Relaxed surfaces of AuCuO2 (R-3m)

Miller indices refer to the conventional cell with roughly a = 3.0 Å, c = 18.0 Å. A slab's termination, or an adsorbate's site, needn't be the most stable one. Unless it was free, the lattice is the bulk crystal's, which may come from another functional.

A (0001) slab (8 Au, 8 Cu and 16 O atoms), relaxed in r2SCAN:
32
Lattice="2.9928 0 0 0 10.3247 0 0 0 26.3569" pbc="T T F"
Cu 1.496 2.506 7.808
Cu 1.496 7.669 7.808
O 0 3.502 8.075
O 0 8.665 8.075
O 1.496 0.786 8.191
O 1.496 5.948 8.191
Au 0 3.47 10.14
Au 0 8.632 10.14
Au 1.496 0.827 10.155
Au 1.496 5.989 10.155
O 1.496 0.849 12.172
O 0 3.439 12.164
O 1.496 6.012 12.172
O 0 8.602 12.164
Cu 0 1.728 13.171
Cu 1.496 4.299 13.186
Cu 0 6.89 13.171
Cu 1.496 9.462 13.186
O 0 0.015 14.185
O 1.496 2.588 14.193
O 0 5.178 14.185
O 1.496 7.75 14.193
Au 0 0.038 16.202
Au 1.496 2.557 16.217
Au 0 5.2 16.202
Au 1.496 7.72 16.217
O 0 0.079 18.166
O 0 5.241 18.166
O 1.496 2.524 18.282
O 1.496 7.687 18.282
Cu 0 3.521 18.549
Cu 0 8.683 18.549

A (0001) slab with H2O added as an adsorbate (24 Au, 24 Cu, 2 H and 49 O atoms, net moment 0.3 μB), relaxed in r2SCAN with the first 54 atoms held:
99
Lattice="8.9785 0 0 0 10.3247 0 0 0 26.3569" pbc="T T F"
Cu 1.496 2.506 6.558
Cu 4.489 2.506 6.558
Cu 7.482 2.506 6.558
Cu 1.496 7.669 6.558
Cu 4.489 7.669 6.558
Cu 7.482 7.669 6.558
O 0 3.502 6.825
O 2.993 3.502 6.825
O 5.986 3.502 6.825
O 0 8.665 6.825
O 2.993 8.665 6.825
O 5.986 8.665 6.825
O 1.496 0.786 6.941
O 4.489 0.786 6.941
O 7.482 0.786 6.941
O 1.496 5.948 6.941
O 4.489 5.948 6.941
O 7.482 5.948 6.941
Au 1.496 0.827 8.905
Au 4.489 0.827 8.905
Au 7.482 0.827 8.905
Au 0 3.47 8.89
Au 2.993 3.47 8.89
Au 5.986 3.47 8.89
Au 1.496 5.989 8.905
Au 4.489 5.989 8.905
Au 7.482 5.989 8.905
Au 0 8.632 8.89
Au 2.993 8.632 8.89
Au 5.986 8.632 8.89
O 1.496 0.849 10.922
O 4.489 0.849 10.922
O 7.482 0.849 10.922
O 0 3.439 10.914
O 2.993 3.439 10.914
O 5.986 3.439 10.914
O 1.496 6.012 10.922
O 4.489 6.012 10.922
O 7.482 6.012 10.922
O 0 8.602 10.914
O 2.993 8.602 10.914
O 5.986 8.602 10.914
Cu 0 1.728 11.921
Cu 2.993 1.728 11.921
Cu 5.986 1.728 11.921
Cu 1.496 4.299 11.936
Cu 4.489 4.299 11.936
Cu 7.482 4.299 11.936
Cu 0 6.89 11.921
Cu 2.993 6.89 11.921
Cu 5.986 6.89 11.921
Cu 1.496 9.462 11.936
Cu 4.489 9.462 11.936
Cu 7.482 9.462 11.936
O 0 0.041 12.932
O 2.988 0.004 12.944
O 5.99 0.004 12.944
O 1.503 2.588 12.943
O 7.475 2.588 12.943
O 0 5.171 12.924
O 2.997 5.185 12.932
O 5.981 5.185 12.932
O 4.489 7.745 12.943
O 1.49 7.753 12.94
O 7.488 7.753 12.94
O 4.489 2.569 12.952
Au 0 0.222 14.941
Au 0 5.121 14.94
Au 2.927 5.249 14.948
Au 6.051 5.249 14.948
Au 4.489 2.377 14.979
Au 1.584 2.648 14.967
Au 7.395 2.648 14.967
Au 1.427 7.725 14.96
Au 4.489 7.678 14.963
Au 7.551 7.725 14.96
Au 2.945 10.267 14.965
Au 6.034 10.267 14.965
O 0 0.344 16.921
O 0 5.07 16.889
O 2.816 5.314 16.92
O 6.162 5.314 16.92
O 2.914 10.209 16.932
O 6.064 10.209 16.932
O 1.699 2.747 16.987
O 7.279 2.747 16.987
O 4.489 7.617 17.021
O 1.327 7.683 17.017
O 7.652 7.683 17.017
O 4.489 2.257 17.069
Cu 3.317 3.641 17.174
Cu 5.661 3.641 17.174
Cu 0 8.934 17.19
Cu 2.917 8.473 17.312
Cu 6.061 8.473 17.312
Cu 0 3.404 17.525
H 0.754 1.482 18.615
H 8.225 1.482 18.615
O 0 1.984 18.97
